Relaxed surfaces of Cu3GeSe4 (I-42m)

Miller indices refer to the conventional cell with roughly a = 5.5 Å, c = 11.1 Å. A slab's termination, or an adsorbate's site, needn't be the most stable one. Unless it was free, the lattice is the bulk crystal's, which may come from another functional.

A (001) slab (9 Cu, 3 Ge and 12 Se atoms), relaxed in r2SCAN:
24
Lattice="5.5112 0 0 0 5.5112 0 0 0 30.7914" pbc="T T F"
Se 3.988 1.145 8.404
Cu 0 2.756 8.353
Se 1.523 4.366 8.404
Cu 2.756 2.756 9.731
Ge 0 0 9.837
Se 1.387 1.416 11.263
Se 4.124 4.095 11.263
Cu 2.756 0 12.586
Cu 0 2.756 12.628
Se 4.139 1.361 13.988
Se 1.372 4.15 13.988
Cu 0 0 15.396
Ge 2.756 2.756 15.396
Se 1.372 1.361 16.804
Se 4.139 4.15 16.804
Cu 2.756 0 18.206
Cu 0 2.756 18.163
Se 4.124 1.416 19.528
Se 1.387 4.095 19.528
Ge 0 0 20.954
Cu 2.756 2.756 21.06
Se 1.523 1.145 22.387
Cu 0 2.756 22.439
Se 3.988 4.366 22.387

A (001) slab (9 Cu, 3 Ge and 12 Se atoms), relaxed in r2SCAN with the first 8 atoms held:
24
Lattice="5.5112 0 0 0 5.5112 0 0 0 29.383" pbc="T T F"
Cu 0 0 12.62
Ge 2.756 2.756 12.62
Se 1.369 1.369 14.029
Se 4.142 4.142 14.029
Cu 2.756 0 15.396
Cu 0 2.756 15.396
Se 4.125 1.387 16.763
Se 1.387 4.125 16.763
Ge 4.474 1.037 7.73
Se 1.354 1.261 8.287
Se 4.25 4.157 8.287
Cu 2.09 3.422 8.787
Cu 2.821 0.031 9.792
Cu 5.481 2.69 9.792
Se 4.144 1.368 11.234
Se 1.371 4.14 11.185
Cu 2.756 2.755 18.145
Ge 0 0 18.207
Se 1.435 1.433 19.574
Se 4.078 4.076 19.574
Cu 0.004 2.757 21.026
Cu 2.754 5.508 21.026
Se 4.661 0.85 22.261
Se 0.844 4.667 22.263

A (101) slab (9 Cu, 3 Ge and 12 Se atoms), relaxed in r2SCAN with the first 10 atoms held:
24
Lattice="5.5112 0 0 -2.7556 6.1968 0 0 0 28.349" pbc="T T F"
Se 1.387 5.616 11.406
Cu 2.756 3.746 12.006
Se 1.387 1.876 12.606
Cu 2.756 0.035 13.24
Se -1.387 4.399 13.859
Ge 0 2.521 14.474
Se 4.125 0.643 15.09
Cu 2.756 5.007 15.709
Se 1.387 3.166 16.343
Cu 2.756 1.296 16.943
Se 0.988 4.265 7.445
Cu 2.676 5.614 8.041
Cu 2.482 2.981 8.657
Se 1.533 0.748 8.875
Ge 0.008 4.98 9.521
Se -1.337 3.093 10.209
Cu 0.057 1.2 10.703
Se -1.365 5.621 17.518
Cu 0.085 3.855 18.242
Se 4.174 1.995 18.727
Ge 0.042 0.073 19.448
Se 1.372 4.485 20.112
Cu 2.347 2.378 20.151
Se 1.415 0.61 21.233

A (112) slab (12 Cu, 4 Ge and 16 Se atoms), relaxed in r2SCAN with the first 16 atoms held:
32
Lattice="6.7819 0 0 0 7.794 0 0 0 24.5174" pbc="T T F"
Se 4.569 0 10.293
Se 1.151 1.936 10.259
Se 4.583 3.897 10.273
Se 1.151 5.858 10.259
Cu 2.303 0 11.069
Cu 5.694 1.948 11.069
Ge 2.303 3.897 11.069
Cu 5.694 5.845 11.069
Se 5.693 1.961 13.449
Se 5.693 5.833 13.449
Se 2.344 0 13.463
Se 2.329 3.897 13.483
Ge 0.064 0 14.258
Cu 3.455 1.948 14.258
Cu 0.064 3.897 14.258
Cu 3.455 5.845 14.258
Se 0.045 0 7.049
Se 3.459 1.938 7.029
Se 3.459 5.856 7.029
Se 0.066 3.897 7.27
Cu 1.192 1.942 7.847
Cu 4.603 3.897 7.841
Cu 1.192 5.852 7.847
Ge 4.571 0 7.866
Se 0.091 0 16.684
Se 3.477 2.026 16.668
Se 6.67 3.897 16.661
Se 3.477 5.768 16.668
Cu 4.552 0 16.841
Cu 1.197 2.036 16.865
Cu 1.197 5.758 16.865
Ge 4.535 3.897 17.945

A (110) slab (9 Cu, 3 Ge and 12 Se atoms), relaxed in r2SCAN with the first 8 atoms held:
24
Lattice="6.7819 0 0 -2.3034 6.3788 0 0 0 23.8948" pbc="T T F"
Cu 0 0 10.967
Se -0.04 2.394 10.967
Ge 2.239 3.189 10.967
Se 2.213 5.604 10.967
Cu 3.391 0 12.915
Se 3.392 2.38 12.928
Cu -1.152 3.189 12.915
Se -1.151 5.569 12.903
Se -0.083 2.416 6.832
Se 2.178 5.636 6.832
Ge 6.429 0.248 7.629
Cu 1.854 3.46 7.621
Cu -1.089 3.117 8.91
Cu 1.177 6.344 8.91
Se 3.392 2.38 9.032
Se -1.111 5.542 9.029
Se 0.072 2.412 14.826
Se 2.234 5.492 14.826
Ge -2.296 6.373 14.876
Cu 2.428 3.057 15.044
Cu 3.08 0.19 16.261
Cu 5.346 3.417 16.261
Se -1.265 5.65 16.878
Se 3.499 2.305 16.959

A (102) slab (18 Cu, 6 Ge and 24 Se atoms), relaxed in r2SCAN:
48
Lattice="5.5112 0 0 0 15.6436 0 0 0 23.9587" pbc="T T F"
Se 4.183 5.953 6.804
Se 4.077 2.124 6.876
Se 4.074 9.833 7.036
Se 4.322 13.851 6.992
Ge 5.172 4.026 7.605
Cu 5.134 11.827 7.608
Cu 5.147 0.227 7.665
Cu 5.175 7.865 7.651
Cu 2.968 5.946 8.876
Cu 2.982 13.759 8.89
Cu 2.844 1.979 8.982
Ge 2.791 9.854 9.017
Se 1.469 0.014 9.076
Se 1.481 4.013 9.071
Se 1.481 7.835 9.073
Se 1.45 11.881 9.066
Ge 0.038 0.047 11.039
Se 4.179 2.032 10.99
Cu 0.063 3.978 11.015
Se 4.182 5.918 10.956
Cu 0.036 7.889 10.972
Se 4.182 9.871 11.009
Cu 0.071 11.816 11.01
Se 4.138 13.722 11.002
Cu 2.818 2.013 12.944
Ge 2.794 5.945 12.919
Cu 2.826 9.819 12.948
Se 1.426 0.073 13.003
Se 1.424 3.96 12.969
Se 1.383 7.913 12.957
Se 1.427 11.765 12.95
Cu 2.792 13.746 12.987
Se 4.237 1.978 14.887
Se 4.225 5.978 14.883
Se 4.206 9.754 14.892
Ge 0.035 11.781 14.941
Se 4.237 13.8 14.886
Cu 0.088 4.013 14.976
Cu 0.213 0.045 15.083
Cu 0.226 7.876 15.069
Cu 2.391 5.764 16.294
Cu 2.42 13.77 16.308
Ge 2.416 1.965 16.354
Cu 2.378 9.808 16.351
Se 1.318 11.802 16.923
Se 1.566 7.784 16.967
Se 1.321 3.868 17.083
Se 1.428 0.039 17.155

A (111) slab (18 Cu, 6 Ge and 24 Se atoms), relaxed in r2SCAN with the first 20 atoms held:
48
Lattice="7.794 0 0 -3.897 11.7651 0 0 0 24.7162" pbc="T T F"
Cu 0 6.528 10.292
Ge 3.897 6.528 10.292
Se 3.897 1.978 10.747
Se 0 1.97 10.77
Cu 1.948 3.264 11.211
Cu 5.845 3.264 11.211
Se -1.961 10.436 11.664
Se 1.961 10.436 11.664
Cu 0 0 12.131
Ge 3.897 0 12.131
Se 0 7.216 12.585
Se 3.897 7.207 12.609
Cu -1.948 8.501 13.05
Cu 1.948 8.501 13.05
Se 1.961 3.908 13.503
Se 5.833 3.908 13.503
Ge 0 5.237 13.969
Cu 3.897 5.237 13.969
Se 0 0.688 14.424
Se 3.897 0.679 14.447
Se 0 2.999 6.988
Se 3.897 3.152 7.019
Cu 1.937 3.898 7.903
Cu 5.857 3.898 7.903
Se -1.936 11.645 7.975
Se 1.936 11.645 7.975
Cu 3.897 1.284 8.393
Ge 0 1.128 8.474
Se 3.897 8.435 8.884
Se 0 8.467 9.012
Cu -1.926 9.712 9.361
Cu 1.926 9.712 9.361
Se 1.925 5.198 9.821
Se 5.869 5.198 9.821
Cu 1.917 2.003 15.008
Cu 5.877 2.003 15.008
Cu 0 10.262 15.226
Se -2.037 9.169 15.357
Se 2.037 9.169 15.357
Cu -1.956 7.002 16.09
Cu 1.956 7.002 16.09
Ge 3.897 10.667 16.145
Se 0 5.755 16.314
Se 3.897 5.786 16.399
Cu 0 3.473 16.913
Ge 3.897 3.483 16.951
Se 1.957 2.301 17.412
Se 5.837 2.301 17.412

A (213) slab (15 Cu, 5 Ge and 20 Se atoms), relaxed in r2SCAN with the first 16 atoms held:
40
Lattice="6.7819 0 0 2.2393 12.1182 0 0 0 24.1548" pbc="T T F"
Se 3.39 8.785 10.153
Ge 4.543 6.68 10.418
Se 6.808 10.643 10.696
Cu 7.934 8.56 10.931
Se 1.151 0.402 11.173
Cu 4.543 10.439 11.444
Se 4.583 2.29 11.702
Cu 5.694 0.201 11.957
Se 1.151 4.186 12.205
Ge 2.303 2.081 12.469
Se 4.569 6.044 12.747
Cu 5.694 3.961 12.982
Se 7.933 7.921 13.224
Cu 2.303 5.84 13.495
Se 4.583 9.809 13.753
Cu 5.694 7.72 14.008
Se 5.834 10.046 6.792
Se 2.408 11.578 7.58
Se 3.548 1.405 8.083
Cu 6.264 8.335 8.168
Cu 3.953 9.882 8.181
Ge 6.94 11.465 8.386
Se 6.892 3.091 8.743
Cu 1.295 1.098 8.863
Se 3.503 5.09 9.002
Cu 4.678 3.029 9.394
Se 6.846 6.798 9.707
Cu 1.326 4.703 9.863
Se 7.976 11.725 14.272
Cu 5.697 11.625 14.549
Ge 2.296 9.581 14.611
Se 2.394 1.54 14.836
Cu 6.861 1.48 15.019
Se 5.762 3.478 15.329
Cu 3.473 3.489 15.512
Se 2.283 5.398 15.858
Se 5.784 7.274 16.34
Cu 3.482 7.313 16.513
Ge 6.793 5.162 16.837
Se 2.177 9.162 16.87
